Relaxed structures: Pm-3m NiAl(111) on R-3 CrGeTe3(0001)

3 cells of NiAl(111) on 1 of CrGeTe3(0001), with [11-2] along [2-1-10]; the film is strained by −1.8% and −1.8% in the plane and +0.9% along its normal. The learned potential PET-MAD placed the film on the substrate, for up to three pairs of terminations. DFT then relaxed up to 6 Å on each side of the interface, with the rest of the substrate held and the rest of the film rigid, and the same atoms of each slab alone.

The interface (21 Al, 8 Cr, 8 Ge, 21 Ni and 24 Te atoms), relaxed in r2SCAN+rVV10:
82
Lattice="6.8752 0 0 3.4376 5.9541 0 0 0 50.4" pbc="T T F"
Te 2.152 0.202 6.581
Te 5.625 1.763 6.581
Te 2.536 3.99 6.581
Ge 6.875 3.969 7.116
Cr 0 0 8.329
Cr 3.438 1.985 8.285
Ge 6.875 3.969 9.498
Te 4.688 0.222 10.033
Te 1.286 1.783 10.033
Te 4.339 3.949 10.033
Te 5.974 2.005 13.512
Te 9.027 4.171 13.512
Te 5.625 5.732 13.512
Ge 3.438 1.985 14.047
Cr 0 0 15.216
Cr 6.875 3.969 15.26
Ge 3.438 1.985 16.429
Te 7.777 1.964 16.964
Te 4.688 4.191 16.964
Te 8.161 5.753 16.964
Te 2.536 0.02 20.443
Te 5.59 2.186 20.443
Te 2.187 3.748 20.443
Ge 0 0 20.978
Cr 6.875 3.969 22.147
Cr 3.438 1.985 22.191
Ge 0 0 23.36
Te 8.126 2.207 23.895
Te 4.723 3.768 23.895
Te 7.777 5.934 23.895
Te 2.141 0.238 27.373
Te 5.597 1.732 27.375
Te 2.578 3.982 27.375
Ge 6.877 3.968 27.757
Cr 0.001 0 29.123
Cr 3.438 1.984 29.105
Ge 6.876 3.97 30.136
Te 4.679 0.171 30.826
Te 1.249 1.817 30.825
Te 4.388 3.963 30.825
Ni 4.595 0.021 33.27
Ni 1.161 1.96 33.27
Ni 4.558 3.965 33.27
Al 5.736 1.993 33.841
Al 9.155 3.968 33.841
Al 5.735 5.94 33.841
Ni 6.876 3.966 34.733
Ni 3.438 1.982 34.764
Ni 3.438 5.951 34.763
Al 8.02 1.985 35.606
Al 4.584 3.969 35.605
Al 8.02 5.953 35.605
Ni 2.29 0.002 36.416
Ni 5.728 1.985 36.416
Ni 9.167 3.97 36.416
Al 6.874 0.001 37.25
Al 6.875 3.97 37.242
Al 3.437 1.985 37.25
Ni 8.02 1.985 38.07
Ni 4.586 3.968 38.07
Ni 8.02 5.95 38.07
Al 2.29 0.002 38.915
Al 5.728 1.986 38.915
Al 9.165 3.971 38.915
Ni 6.874 0.003 39.753
Ni 3.437 1.987 39.753
Ni 6.874 3.972 39.753
Al 4.583 0.003 40.574
Al 8.021 1.988 40.574
Al 4.583 3.973 40.574
Ni 2.29 0.004 41.386
Ni 5.728 1.988 41.386
Ni 9.166 3.973 41.386
Al 6.874 0.004 42.306
Al 3.436 1.989 42.306
Al 6.874 3.974 42.306
Ni 4.584 0.005 43.016
Ni 8.022 1.99 43.016
Ni 4.584 3.975 43.016
Al 2.289 0.005 43.852
Al 5.727 1.99 43.852
Al 9.164 3.974 43.852

The strained slab of Pm-3m NiAl(111) alone (21 Al and 21 Ni atoms), relaxed in r2SCAN+rVV10:
42
Lattice="6.8752 0 0 3.4376 5.9541 0 0 0 24" pbc="T T F"
Ni 1.149 1.981 6.728
Ni 4.585 3.966 6.728
Ni 8.023 5.951 6.728
Al 5.732 1.981 7.25
Al 2.294 3.966 7.25
Al 5.732 5.95 7.25
Ni 3.441 1.98 8.095
Ni 6.878 3.965 8.095
Ni 3.441 5.949 8.095
Al 1.148 1.982 9.012
Al 4.585 3.967 9.012
Al 8.023 5.952 9.012
Ni 5.731 1.984 9.798
Ni 2.293 3.968 9.798
Ni 5.731 5.953 9.798
Al 3.439 1.984 10.637
Al 6.876 3.969 10.637
Al 3.439 5.953 10.637
Ni 1.148 1.982 11.467
Ni 4.586 3.967 11.467
Ni 8.023 5.951 11.467
Al 2.292 0.001 12.31
Al 5.73 1.985 12.31
Al 2.292 3.97 12.31
Ni 0.001 0.002 13.148
Ni 3.438 1.986 13.148
Ni 6.876 3.971 13.148
Al 4.585 0.002 13.969
Al 1.148 1.987 13.969
Al 4.585 3.971 13.969
Ni 2.292 0.002 14.781
Ni 5.73 1.987 14.781
Ni 9.168 3.972 14.781
Al 6.876 0.003 15.701
Al 3.438 1.988 15.701
Al 6.875 3.973 15.701
Ni 4.586 0.004 16.411
Ni 1.148 1.989 16.411
Ni 4.586 3.974 16.411
Al 2.291 0.004 17.248
Al 5.729 1.989 17.248
Al 9.166 3.973 17.248

The interface (21 Al, 8 Cr, 8 Ge, 21 Ni and 24 Te atoms), relaxed in r2SCAN+rVV10:
82
Lattice="6.8752 0 0 3.4376 5.9541 0 0 0 51.2" pbc="T T F"
Te 2.152 0.202 6.818
Te 5.625 1.763 6.818
Te 2.536 3.99 6.818
Ge 6.875 3.969 7.353
Cr 3.438 1.985 8.522
Cr 0 0 8.566
Ge 6.875 3.969 9.735
Te 4.688 0.222 10.27
Te 1.286 1.783 10.27
Te 4.339 3.949 10.27
Te 5.974 2.005 13.749
Te 9.027 4.171 13.749
Te 5.625 5.732 13.749
Ge 3.438 1.985 14.284
Cr 0 0 15.453
Cr 6.875 3.969 15.497
Ge 3.438 1.985 16.666
Te 7.777 1.964 17.201
Te 4.688 4.191 17.201
Te 8.161 5.753 17.201
Te 2.536 0.02 20.68
Te 5.59 2.186 20.68
Te 2.187 3.748 20.68
Ge 0 0 21.214
Cr 3.438 1.985 22.428
Cr 6.875 3.969 22.384
Ge 0 0 23.597
Te 8.126 2.207 24.132
Te 4.723 3.768 24.132
Te 7.777 5.934 24.132
Ge 6.864 3.962 27.646
Te 2.059 0.363 27.789
Te 5.508 1.602 27.79
Te 2.71 3.968 27.788
Cr 3.424 1.977 29.482
Cr 10.302 5.947 29.495
Ge 6.863 3.962 30.141
Te 4.629 0.103 31.119
Te 1.196 1.87 31.119
Te 4.446 3.959 31.117
Al 7.982 1.974 33.816
Al 4.552 3.955 33.817
Al 7.981 5.935 33.816
Ni 5.695 1.968 34.785
Ni 9.13 3.952 34.785
Ni 5.695 5.936 34.785
Al 3.402 1.969 35.347
Al 10.277 5.938 35.347
Al 6.839 3.953 35.353
Ni 7.984 1.97 36.303
Ni 4.546 3.954 36.303
Ni 7.984 5.94 36.303
Al 5.69 1.972 37.163
Al 9.128 3.957 37.163
Al 5.69 5.941 37.163
Ni 3.398 1.971 37.907
Ni 6.836 3.956 37.912
Ni 10.274 5.941 37.907
Al 7.981 1.973 38.805
Al 4.543 3.958 38.805
Al 7.981 5.943 38.805
Ni 5.688 1.975 39.627
Ni 9.126 3.96 39.627
Ni 5.688 5.945 39.627
Al 3.395 1.975 40.476
Al 6.833 3.96 40.476
Al 10.271 5.945 40.476
Ni 7.978 1.975 41.28
Ni 4.541 3.96 41.28
Ni 7.978 5.945 41.28
Al 5.687 1.976 42.087
Al 9.124 3.961 42.087
Al 5.687 5.946 42.087
Ni 3.396 1.977 42.979
Ni 6.834 3.962 42.979
Ni 10.271 5.946 42.979
Al 7.98 1.977 43.831
Al 4.542 3.962 43.831
Al 7.98 5.947 43.831
Ni 5.689 1.977 44.367
Ni 9.127 3.962 44.367
Ni 5.689 5.946 44.367

The strained slab of Pm-3m NiAl(111) alone (21 Al and 21 Ni atoms), relaxed in r2SCAN+rVV10:
42
Lattice="6.8752 0 0 3.4376 5.9541 0 0 0 24" pbc="T T F"
Al 7.981 1.963 6.705
Al 4.544 3.947 6.705
Al 7.981 5.932 6.705
Ni 5.691 1.96 7.578
Ni 9.129 3.945 7.578
Ni 5.691 5.93 7.578
Al 3.4 1.96 8.267
Al 6.837 3.945 8.266
Al 10.275 5.929 8.266
Ni 7.984 1.958 9.166
Ni 4.546 3.943 9.166
Ni 7.984 5.928 9.166
Al 5.691 1.961 10.014
Al 9.128 3.946 10.014
Al 5.691 5.931 10.014
Ni 3.399 1.962 10.82
Ni 6.836 3.947 10.82
Ni 10.274 5.932 10.82
Al 7.981 1.964 11.67
Al 4.543 3.949 11.67
Al 7.981 5.934 11.67
Ni 5.688 1.967 12.507
Ni 9.126 3.951 12.507
Ni 5.688 5.936 12.507
Al 3.395 1.966 13.356
Al 6.833 3.951 13.356
Al 10.271 5.936 13.356
Ni 7.978 1.966 14.16
Ni 4.541 3.951 14.16
Ni 7.978 5.936 14.16
Al 5.687 1.967 14.967
Al 9.125 3.952 14.967
Al 5.687 5.937 14.967
Ni 3.396 1.968 15.859
Ni 6.834 3.953 15.859
Ni 10.271 5.938 15.859
Al 7.98 1.969 16.711
Al 4.542 3.953 16.711
Al 7.98 5.938 16.711
Ni 5.689 1.968 17.247
Ni 9.127 3.953 17.247
Ni 5.689 5.938 17.247
